Relaxed structures: I-42d ZnGeP2(110) on I-42d CuGaSe2(110)

1 cell of ZnGeP2(110) on 1 of CuGaSe2(110), with [1-11] along [1-11]; the film is strained by +3.4% and +3.0% in the plane and −1.5% along its normal. The learned potential PET-MAD placed the film on the substrate, for up to three pairs of terminations. DFT then relaxed up to 6 Å on each side of the interface, with the rest of the substrate held and the rest of the film rigid, and the same atoms of each slab alone.

The interface (12 Cu, 12 Ga, 12 Ge, 24 P, 24 Se and 12 Zn atoms), relaxed in r2SCAN+rVV10:
96
Lattice="6.7912 0 0 -2.1829 6.4309 0 0 0 60.48" pbc="T T F"
Se 3.39 2.473 7.682
Se -1.146 5.7 8.024
Ga 3.076 0.388 8.603
Cu 5.298 3.41 8.628
Cu 2.5 3.028 9.824
Ga 6.724 0.004 10.022
Se 0.098 2.423 10.037
Se 2.306 5.522 10.032
Se 3.437 2.401 11.968
Ga -1.067 3.226 11.992
Se -1.071 5.647 12.012
Cu 1.205 6.423 11.978
Cu 0 0 13.971
Se 0.021 2.399 13.986
Ga 2.304 3.215 13.971
Se 2.343 5.639 13.956
Ga 3.396 0 15.949
Cu -1.091 3.215 15.949
Se -1.07 5.615 15.933
Se 3.435 2.424 15.964
Ga 0 0 17.927
Se 0.039 2.424 17.911
Cu 2.304 3.215 17.927
Se 2.326 5.615 17.942
Cu 3.396 0 19.904
Se 3.417 2.399 19.889
Ga -1.091 3.215 19.904
Se -1.052 5.639 19.92
Cu 0 0 21.882
Se 0.021 2.399 21.898
Ga 2.304 3.215 21.882
Se 2.343 5.639 21.867
Se -1.07 5.615 23.845
Ga 3.396 0 23.86
Se 3.435 2.424 23.876
Cu -1.091 3.215 23.86
Ga 0 -0.001 25.836
Se 0.041 2.423 25.817
Cu 2.3 3.219 25.83
Se 2.326 5.616 25.853
Se 3.42 2.403 27.786
Ga 5.694 3.222 27.796
Se -1.053 5.641 27.827
Cu 1.225 6.427 27.833
Se 0.07 2.36 29.744
Se 2.363 5.614 29.778
Ga 2.39 3.15 29.859
Cu -2.109 6.342 29.903
P 3.502 2.342 31.73
P -1.001 5.615 31.682
Ge 3.403 0.001 31.795
Zn -1.081 3.23 31.807
P 0.126 2.342 33.631
Zn 2.373 3.182 33.625
P 2.444 5.585 33.603
Ge -2.105 6.39 33.597
P 3.533 2.379 35.521
Ge -1.019 3.183 35.502
P -0.98 5.562 35.49
Zn 1.277 6.402 35.505
P 0.136 2.379 37.377
Ge 2.376 3.184 37.394
P 2.412 5.561 37.406
Zn -2.114 6.397 37.393
P 3.505 2.344 39.272
Zn -1.022 3.182 39.283
P -0.958 5.595 39.301
Ge 1.283 6.397 39.284
P 0.108 2.345 41.191
Zn 2.373 3.182 41.178
P 2.44 5.594 41.162
Ge -2.111 6.399 41.179
P 3.53 2.379 43.086
Ge -1.021 3.182 43.069
P -0.982 5.559 43.057
Zn 1.282 6.397 43.068
P 0.136 2.379 44.947
Ge 2.376 3.184 44.964
P 2.412 5.561 44.976
Zn -2.114 6.397 44.963
P 3.505 2.344 46.842
Zn -1.022 3.182 46.853
P -0.958 5.595 46.871
Ge 1.283 6.397 46.854
Zn 2.362 3.175 48.74
P 2.434 5.599 48.747
Ge -2.109 6.409 48.745
P 0.093 2.36 48.753
P -0.969 5.572 50.626
P 3.533 2.343 50.679
Ge -1.042 3.196 50.658
Zn 1.307 6.364 50.729
Zn 6.509 0.102 52.149
Ge 2.113 3.486 52.097
P 0.065 2.472 52.587
P 2.286 5.595 52.798

The strained slab of I-42d ZnGeP2(110) alone (12 Ge, 24 P and 12 Zn atoms), relaxed in r2SCAN+rVV10:
48
Lattice="6.7912 0 0 -2.1829 6.4309 0 0 0 34.56" pbc="T T F"
P 3.385 2.386 6.611
P -1.018 5.691 6.833
Ge 3.212 0.285 7.335
Zn 5.416 3.337 7.283
Zn 2.387 3.13 8.678
P 2.448 5.547 8.717
Ge -2.131 6.409 8.749
P 0.118 2.35 8.786
P -1.001 5.571 10.649
P 3.53 2.385 10.656
Ge -1.019 3.193 10.668
Zn 1.26 6.389 10.66
P 0.136 2.379 12.533
Ge 2.376 3.184 12.55
Zn -2.114 6.397 12.549
P 2.412 5.561 12.562
P 3.505 2.344 14.428
Zn -1.022 3.182 14.439
Ge 1.283 6.397 14.44
P -0.958 5.595 14.457
P 0.108 2.345 16.347
Zn 2.373 3.182 16.334
P 2.44 5.594 16.318
Ge -2.111 6.399 16.335
P 3.53 2.379 18.242
Ge -1.021 3.182 18.225
P -0.982 5.559 18.213
Zn 1.282 6.397 18.224
P 0.136 2.379 20.103
Ge 2.376 3.184 20.12
P 2.412 5.561 20.132
Zn -2.114 6.397 20.119
P 3.505 2.344 21.998
Zn -1.022 3.182 22.01
P -0.958 5.595 22.027
Ge 1.283 6.397 22.01
P 0.093 2.36 23.909
Zn 2.362 3.175 23.896
P 2.434 5.599 23.903
Ge -2.109 6.409 23.901
P 3.533 2.343 25.835
Ge -1.042 3.196 25.814
P -0.969 5.572 25.782
Zn 1.307 6.364 25.885
Zn 6.509 0.102 27.304
Ge 2.113 3.486 27.253
P 0.065 2.472 27.743
P 2.286 5.595 27.954
